Relaxed structures from a DFT study of these cases:
- the reaction Cu* + Hacac(g) → Cu(acac)* + H* (on O) at a top Cu atom (originally bonded to 3 O) on bare CuO(111)
- a top Cu atom (originally bonded to 3 O) carrying 1 acac (the surface has 1 H on its O atoms) on bare CuO(111)

They can include metastable forms and reference structures, such as a clean host or a free molecule. Learned potentials proposed many of the starting structures, and made any amorphous part.

A slab (C5Cu64H8O66), relaxed in r2SCAN+rVV10 with the first 32 atoms held:
143
Lattice="11.4928 0 0 -4.6043 12.0532 0 0 0 27.5" pbc="T T F"
O -0.957 4.084 6
O 1.908 4.104 6.036
O 4.789 4.084 6
O 7.654 4.104 6.036
O -3.258 10.11 6.002
O -0.391 10.13 6.024
O 2.489 10.11 6.002
O 5.355 10.13 6.024
Cu 0.477 5.282 6.406
Cu 3.379 5.284 6.414
Cu 6.224 5.282 6.406
Cu 9.125 5.284 6.414
Cu -1.823 11.306 6.404
Cu 1.077 11.31 6.412
Cu 3.924 11.306 6.404
Cu 6.823 11.31 6.412
Cu 1.653 2.388 6.542
Cu 4.533 2.367 6.522
Cu 7.399 2.388 6.542
Cu 10.28 2.367 6.522
Cu -0.644 8.418 6.542
Cu 2.236 8.392 6.523
Cu 5.103 8.418 6.542
Cu 7.982 8.392 6.523
O 1.373 0.529 6.86
O 4.236 0.52 6.859
O 7.12 0.529 6.86
O 9.982 0.52 6.859
O 1.934 6.548 6.859
O 7.68 6.548 6.859
O -0.93 6.558 6.861
O 4.816 6.558 6.861
O 4.59 2.584 8.436
O 10.335 2.582 8.441
O 2.289 8.61 8.441
O 8.031 8.606 8.44
O 7.439 2.55 8.471
O 1.691 2.556 8.467
O -0.61 8.581 8.467
O 5.133 8.59 8.462
Cu 1.405 0.704 8.825
Cu 4.278 0.742 8.802
Cu 7.151 0.699 8.838
Cu 10.024 0.744 8.815
Cu -0.887 6.746 8.84
Cu 4.86 6.747 8.824
Cu 1.984 6.779 8.819
Cu 7.734 6.775 8.82
Cu 0.279 3.787 8.889
Cu 3.128 3.768 8.863
Cu 6.027 3.785 8.887
Cu 8.875 3.765 8.871
Cu -2.027 9.799 8.9
Cu 0.826 9.782 8.884
Cu 3.721 9.808 8.908
Cu 6.568 9.788 8.878
O 1.714 4.971 9.347
O -1.179 4.949 9.369
O 4.569 4.948 9.353
O 7.461 4.967 9.354
O -3.484 10.954 9.377
O -0.594 10.98 9.353
O 2.261 10.953 9.401
O 5.155 10.992 9.365
O 1.458 1.022 10.74
O 4.311 1.008 10.724
O 4.936 7.063 10.744
O 7.203 1.014 10.761
O 10.058 1 10.756
O 2.033 7.036 10.763
O 7.793 7.034 10.765
O -0.812 7.068 10.777
Cu 0 2.182 11.207
Cu 2.899 2.206 11.22
Cu 5.744 2.183 11.206
Cu 8.643 2.197 11.239
Cu 1.777 5.213 11.28
Cu 7.508 5.216 11.286
Cu -1.103 5.254 11.287
Cu 4.646 5.263 11.273
Cu -2.28 8.227 11.273
Cu 0.631 8.245 11.297
Cu 3.471 8.209 11.251
Cu 6.381 8.234 11.273
Cu -0.556 11.247 11.273
Cu 5.204 11.246 11.306
Cu -3.43 11.273 11.295
Cu 2.331 11.264 11.327
O 4.336 3.417 11.637
O 10.08 3.407 11.648
O 1.436 3.38 11.668
O 7.182 3.378 11.676
O 4.911 9.411 11.688
O -0.842 9.41 11.788
O 2.084 9.425 11.767
O 7.792 9.439 11.761
O 1.896 5.403 13.233
O 7.567 5.422 13.238
O 4.72 5.46 13.237
O -3.366 11.538 13.217
O -0.479 11.612 13.153
O -1.034 5.415 13.262
O 2.357 11.501 13.279
O 5.253 11.48 13.264
Cu -1.338 3.56 13.575
Cu 1.534 3.587 13.59
Cu 4.41 3.62 13.563
Cu 7.263 3.593 13.595
Cu 4.978 9.635 13.599
Cu -0.18 0.706 13.7
Cu 8.412 0.69 13.712
Cu 2.668 0.76 13.668
Cu 5.567 0.761 13.678
Cu -2.475 6.64 13.693
Cu 0.46 6.612 13.696
Cu 3.326 6.719 13.691
Cu 6.158 6.719 13.691
Cu 1.999 9.64 13.709
Cu -3.501 9.652 13.692
Cu -0.688 9.774 13.675
O 4.141 1.929 14.116
O 9.879 1.864 14.111
O 1.866 7.818 14.078
O 7.638 7.849 14.072
O 4.753 7.918 14.135
O 1.241 1.905 14.186
O 7.018 1.9 14.176
O -0.974 7.859 14.195
H -1.017 7.986 15.154
O -2.242 9.993 15.248
O 0.573 10.043 15.257
H 6.569 0.299 16.109
H 1.064 0.434 16.125
C -2.122 10.906 16.134
C 0.386 10.925 16.172
H 7.268 10.889 16.496
C -0.876 11.339 16.616
C -3.37 11.545 16.661
H 2.41 10.796 16.818
C 1.616 11.542 16.763
H 3.712 0.047 17.384
H -3.281 11.785 17.72
H 1.429 11.967 17.747

A slab (C5Cu64H8O66), relaxed in r2SCAN+rVV10 with the first 32 atoms held:
143
Lattice="11.4928 0 0 -4.6043 12.0532 0 0 0 27.5" pbc="T T F"
O -0.957 4.084 6
O 1.908 4.104 6.036
O 4.789 4.084 6
O 7.654 4.104 6.036
O -3.258 10.11 6.002
O -0.391 10.13 6.024
O 2.489 10.11 6.002
O 5.355 10.13 6.024
Cu 0.477 5.282 6.406
Cu 3.379 5.284 6.414
Cu 6.224 5.282 6.406
Cu 9.125 5.284 6.414
Cu -1.823 11.306 6.404
Cu 1.077 11.31 6.412
Cu 3.924 11.306 6.404
Cu 6.823 11.31 6.412
Cu 1.653 2.388 6.542
Cu 4.533 2.367 6.522
Cu 7.399 2.388 6.542
Cu 10.28 2.367 6.522
Cu -0.644 8.418 6.542
Cu 2.236 8.392 6.523
Cu 5.103 8.418 6.542
Cu 7.982 8.392 6.523
O 1.373 0.529 6.86
O 4.236 0.52 6.859
O 7.12 0.529 6.86
O 9.982 0.52 6.859
O 1.934 6.548 6.859
O 7.68 6.548 6.859
O -0.93 6.558 6.861
O 4.816 6.558 6.861
O 4.585 2.585 8.436
O 10.33 2.583 8.441
O 2.287 8.611 8.44
O 8.029 8.607 8.44
O 1.687 2.557 8.467
O 7.435 2.551 8.471
O -0.612 8.582 8.467
O 5.131 8.591 8.462
Cu 1.401 0.705 8.825
Cu 4.274 0.743 8.802
Cu 7.147 0.7 8.837
Cu 10.02 0.745 8.815
Cu -0.89 6.747 8.839
Cu 4.857 6.747 8.824
Cu 1.98 6.78 8.818
Cu 7.731 6.776 8.82
Cu 0.275 3.788 8.889
Cu 3.124 3.769 8.862
Cu 6.023 3.786 8.887
Cu 8.871 3.766 8.871
Cu -2.029 9.801 8.9
Cu 0.824 9.783 8.884
Cu 3.719 9.809 8.908
Cu 6.566 9.789 8.879
O 1.71 4.972 9.346
O 4.564 4.949 9.353
O -1.183 4.951 9.368
O 7.457 4.969 9.353
O -3.487 10.955 9.378
O -0.596 10.98 9.353
O 2.258 10.954 9.4
O 5.153 10.993 9.365
O 1.45 1.024 10.74
O 4.303 1.01 10.723
O 4.932 7.064 10.744
O 7.195 1.016 10.761
O 10.049 1.002 10.756
O 2.028 7.037 10.761
O 7.789 7.036 10.764
O -0.817 7.07 10.776
Cu -0.009 2.185 11.206
Cu 2.89 2.208 11.22
Cu 5.735 2.185 11.205
Cu 8.634 2.2 11.239
Cu 1.77 5.215 11.279
Cu 7.5 5.218 11.285
Cu -1.111 5.256 11.286
Cu 4.638 5.264 11.272
Cu -2.285 8.229 11.272
Cu 0.627 8.246 11.296
Cu 3.466 8.21 11.251
Cu 6.376 8.236 11.273
Cu -0.563 11.248 11.273
Cu 5.197 11.247 11.307
Cu -3.438 11.276 11.295
Cu 2.324 11.266 11.327
O 4.327 3.418 11.637
O 10.071 3.409 11.647
O 1.427 3.382 11.667
O 7.174 3.38 11.676
O 4.906 9.412 11.687
O -0.847 9.411 11.787
O 2.08 9.427 11.767
O 7.787 9.441 11.761
O 1.881 5.406 13.232
O 7.554 5.425 13.238
O 4.706 5.462 13.236
O -3.38 11.542 13.218
O -0.495 11.616 13.154
O -1.047 5.417 13.261
O 2.342 11.505 13.277
O 5.239 11.483 13.264
Cu -1.352 3.562 13.574
Cu 1.519 3.59 13.589
Cu 4.395 3.623 13.563
Cu 7.25 3.595 13.595
Cu 4.965 9.638 13.598
Cu -0.195 0.709 13.7
Cu 8.398 0.693 13.712
Cu 2.654 0.764 13.668
Cu 5.552 0.765 13.679
Cu -2.489 6.642 13.693
Cu 0.446 6.614 13.696
Cu 3.312 6.722 13.69
Cu 6.144 6.722 13.691
Cu 1.986 9.644 13.707
Cu -3.513 9.655 13.692
Cu -0.704 9.777 13.674
O 4.125 1.932 14.117
O 9.864 1.866 14.111
O 1.852 7.821 14.075
O 4.74 7.92 14.134
O 7.624 7.852 14.072
O 1.227 1.908 14.185
O 7.003 1.902 14.177
O -0.987 7.861 14.195
H -1.031 7.989 15.154
O -2.251 9.996 15.248
O 0.564 10.048 15.255
H 6.543 0.326 16.114
H 1.055 0.435 16.127
C -2.129 10.908 16.135
C 0.379 10.93 16.169
H 7.262 10.889 16.502
C -0.883 11.341 16.616
C -3.377 11.547 16.665
H 2.413 10.816 16.79
C 1.608 11.552 16.757
H 3.706 0.049 17.385
H -3.286 11.789 17.723
H 1.426 11.958 17.75

A slab (C5Cu64H8O66), relaxed in r2SCAN+rVV10 with the first 32 atoms held:
143
Lattice="11.4928 0 0 -4.6043 12.0532 0 0 0 27.5" pbc="T T F"
O -0.957 4.084 6
O 1.908 4.104 6.036
O 4.789 4.084 6
O 7.654 4.104 6.036
O -3.258 10.11 6.002
O -0.391 10.13 6.024
O 2.489 10.11 6.002
O 5.355 10.13 6.024
Cu 0.477 5.282 6.406
Cu 3.379 5.284 6.414
Cu 6.224 5.282 6.406
Cu 9.125 5.284 6.414
Cu -1.823 11.306 6.404
Cu 1.077 11.31 6.412
Cu 3.924 11.306 6.404
Cu 6.823 11.31 6.412
Cu 1.653 2.388 6.542
Cu 4.533 2.367 6.522
Cu 7.399 2.388 6.542
Cu 10.28 2.367 6.522
Cu -0.644 8.418 6.542
Cu 2.236 8.392 6.523
Cu 5.103 8.418 6.542
Cu 7.982 8.392 6.523
O 1.373 0.529 6.86
O 4.236 0.52 6.859
O 7.12 0.529 6.86
O 9.982 0.52 6.859
O 1.934 6.548 6.859
O 7.68 6.548 6.859
O -0.93 6.558 6.861
O 4.816 6.558 6.861
O 4.583 2.574 8.444
O 10.329 2.583 8.441
O 2.294 8.611 8.437
O 8.04 8.608 8.438
O 1.687 2.56 8.464
O 7.434 2.556 8.468
O -0.604 8.581 8.469
O 5.14 8.585 8.465
Cu 1.394 0.71 8.821
Cu 4.265 0.733 8.817
Cu 7.142 0.709 8.828
Cu 10.014 0.742 8.813
Cu -0.879 6.743 8.835
Cu 4.872 6.744 8.832
Cu 1.997 6.779 8.814
Cu 7.742 6.779 8.82
Cu 0.275 3.788 8.887
Cu 3.126 3.768 8.865
Cu 6.021 3.784 8.888
Cu 8.87 3.769 8.867
Cu -2.02 9.801 8.905
Cu 0.831 9.784 8.882
Cu 3.728 9.808 8.902
Cu 6.575 9.784 8.883
O 1.712 4.973 9.345
O 7.455 4.973 9.346
O -1.183 4.948 9.366
O 4.566 4.947 9.36
O -3.479 10.958 9.369
O -0.586 10.971 9.384
O 2.265 10.963 9.375
O 5.16 10.984 9.37
O 1.417 1.039 10.731
O 10.022 1.008 10.746
O 4.269 0.993 10.752
O 7.167 1.023 10.753
O 2.072 7.034 10.754
O 7.818 7.037 10.762
O -0.786 7.057 10.771
O 4.975 7.056 10.756
Cu -0.039 2.194 11.205
Cu 2.858 2.209 11.224
Cu 5.701 2.179 11.208
Cu 8.607 2.204 11.229
Cu 1.766 5.226 11.277
Cu 7.492 5.216 11.276
Cu -1.109 5.252 11.283
Cu 4.63 5.257 11.28
Cu -2.241 8.222 11.267
Cu 0.657 8.226 11.282
Cu 3.515 8.209 11.258
Cu 6.409 8.244 11.294
Cu -0.554 11.228 11.317
Cu 5.182 11.244 11.306
Cu -3.436 11.284 11.282
Cu 2.316 11.277 11.3
O 4.295 3.412 11.644
O 1.399 3.4 11.663
O 7.14 3.378 11.657
O 10.04 3.415 11.654
O 2.09 9.429 11.674
O 7.857 9.441 11.74
O -0.786 9.384 11.835
O 4.929 9.413 11.759
O 4.663 5.435 13.247
O 7.532 5.387 13.227
O 1.845 5.454 13.233
O -3.416 11.561 13.191
O -0.532 11.576 13.232
O 5.226 11.557 13.213
O -1.043 5.435 13.257
O 2.327 11.471 13.274
Cu 1.5 3.631 13.583
Cu 4.368 3.595 13.574
Cu 7.219 3.564 13.577
Cu 10.12 3.583 13.581
Cu -2.509 6.627 13.649
Cu 2.084 9.608 13.589
Cu 5.534 0.719 13.72
Cu 8.377 0.7 13.7
Cu -0.214 0.753 13.679
Cu 2.619 0.772 13.653
Cu 0.42 6.665 13.713
Cu 3.288 6.727 13.706
Cu 6.106 6.678 13.674
Cu -3.684 9.65 13.674
Cu 5.085 9.679 13.69
Cu -0.948 9.788 13.719
O 7.589 7.8 13.981
O 1.215 1.944 14.146
O 4.112 1.901 14.141
O 9.836 1.896 14.14
O 1.841 7.886 14.12
O 4.722 7.893 14.099
O 6.973 1.875 14.174
O -1.037 7.881 14.251
H -1.163 7.943 15.209
O 6.465 10.028 15.211
O -2.172 10.052 15.275
H 3.656 0.506 16.101
C 6.608 10.89 16.137
H 9.702 0.327 16.155
C -2.37 10.968 16.155
H 4.539 10.765 16.632
H -0.292 11.011 16.65
C -3.637 11.34 16.609
C 5.359 11.478 16.722
C -1.162 11.667 16.704
H 0.939 0.042 17.383
H -1.318 11.996 17.731
H 5.493 11.77 17.763

A slab (C5Cu64H8O66), relaxed in r2SCAN+rVV10 with the first 32 atoms held:
143
Lattice="11.4928 0 0 -4.6043 12.0532 0 0 0 27.5" pbc="T T F"
O -0.957 4.084 6
O 1.908 4.104 6.036
O 4.789 4.084 6
O 7.654 4.104 6.036
O -3.258 10.11 6.002
O -0.391 10.13 6.024
O 2.489 10.11 6.002
O 5.355 10.13 6.024
Cu 0.477 5.282 6.406
Cu 3.379 5.284 6.414
Cu 6.224 5.282 6.406
Cu 9.125 5.284 6.414
Cu -1.823 11.306 6.404
Cu 1.077 11.31 6.412
Cu 3.924 11.306 6.404
Cu 6.823 11.31 6.412
Cu 1.653 2.388 6.542
Cu 4.533 2.367 6.522
Cu 7.399 2.388 6.542
Cu 10.28 2.367 6.522
Cu -0.644 8.418 6.542
Cu 2.236 8.392 6.523
Cu 5.103 8.418 6.542
Cu 7.982 8.392 6.523
O 1.373 0.529 6.86
O 4.236 0.52 6.859
O 7.12 0.529 6.86
O 9.982 0.52 6.859
O 1.934 6.548 6.859
O 7.68 6.548 6.859
O -0.93 6.558 6.861
O 4.816 6.558 6.861
O 4.588 2.586 8.435
O 10.332 2.582 8.442
O 2.285 8.612 8.441
O 8.028 8.607 8.441
O 1.689 2.558 8.466
O 7.436 2.551 8.471
O -0.613 8.584 8.467
O 5.129 8.589 8.463
Cu 1.402 0.706 8.823
Cu 4.275 0.745 8.801
Cu 7.147 0.701 8.838
Cu 10.02 0.744 8.816
Cu -0.89 6.748 8.838
Cu 4.857 6.746 8.826
Cu 1.98 6.781 8.817
Cu 7.731 6.776 8.82
Cu 0.276 3.788 8.888
Cu 3.126 3.769 8.863
Cu 6.025 3.785 8.89
Cu 8.872 3.766 8.871
Cu -2.03 9.802 8.897
Cu 0.823 9.785 8.883
Cu 3.718 9.809 8.909
Cu 6.564 9.788 8.879
O 1.711 4.972 9.344
O 4.566 4.947 9.359
O -1.181 4.951 9.365
O 7.459 4.969 9.355
O -3.488 10.956 9.374
O -0.597 10.982 9.351
O 2.258 10.954 9.401
O 5.152 10.991 9.369
O 1.452 1.025 10.736
O 4.305 1.013 10.72
O 4.931 7.062 10.747
O 7.196 1.016 10.761
O 10.051 0.999 10.758
O 2.027 7.038 10.762
O 7.789 7.037 10.766
O -0.818 7.072 10.774
Cu -0.006 2.183 11.205
Cu 2.893 2.207 11.221
Cu 5.738 2.184 11.211
Cu 8.636 2.198 11.24
Cu 1.774 5.214 11.276
Cu 7.503 5.22 11.288
Cu -1.11 5.256 11.282
Cu 4.643 5.262 11.279
Cu -2.284 8.232 11.27
Cu 0.625 8.249 11.294
Cu 3.466 8.208 11.252
Cu 6.373 8.234 11.273
Cu 5.193 11.245 11.311
Cu -3.443 11.276 11.288
Cu -0.565 11.254 11.27
Cu 2.319 11.267 11.327
O 4.33 3.417 11.647
O 10.074 3.409 11.643
O 1.43 3.382 11.662
O 7.178 3.382 11.676
O 4.904 9.409 11.698
O -0.845 9.416 11.791
O 2.08 9.424 11.767
O 7.785 9.438 11.756
O -0.508 11.631 13.146
O 1.892 5.404 13.228
O 7.56 5.434 13.241
O 4.718 5.459 13.244
O -3.396 11.542 13.203
O -1.043 5.419 13.255
O 2.33 11.503 13.273
O 5.228 11.48 13.269
Cu -1.351 3.56 13.57
Cu 1.519 3.585 13.584
Cu 4.397 3.614 13.572
Cu 7.249 3.599 13.593
Cu 4.961 9.636 13.609
Cu -0.204 0.706 13.708
Cu 8.383 0.692 13.712
Cu 2.637 0.758 13.683
Cu 5.542 0.754 13.711
Cu -2.48 6.647 13.694
Cu 0.457 6.613 13.674
Cu 3.322 6.717 13.703
Cu 6.153 6.726 13.705
Cu 1.977 9.64 13.701
Cu -3.523 9.664 13.685
Cu -0.745 9.811 13.677
O 4.114 1.928 14.134
O 9.854 1.866 14.106
O 1.859 7.815 14.107
O 7.64 7.863 14.11
O 1.211 1.909 14.174
O 6.993 1.907 14.163
O -0.972 7.866 14.189
O 4.747 7.92 14.165
H -0.957 7.907 15.16
O -2.236 10.121 15.219
O 0.608 10.108 15.231
C -2.086 9.624 16.386
C 0.438 9.612 16.396
H 7.591 8.564 16.514
H 2.233 8.528 16.563
C -0.827 9.37 16.966
C -3.339 9.279 17.124
C 1.682 9.269 17.15
H 2.311 10.16 17.216
H 7.54 10.179 17.21
H -0.832 8.965 17.968
H -3.153 8.869 18.114
H 1.484 8.886 18.149
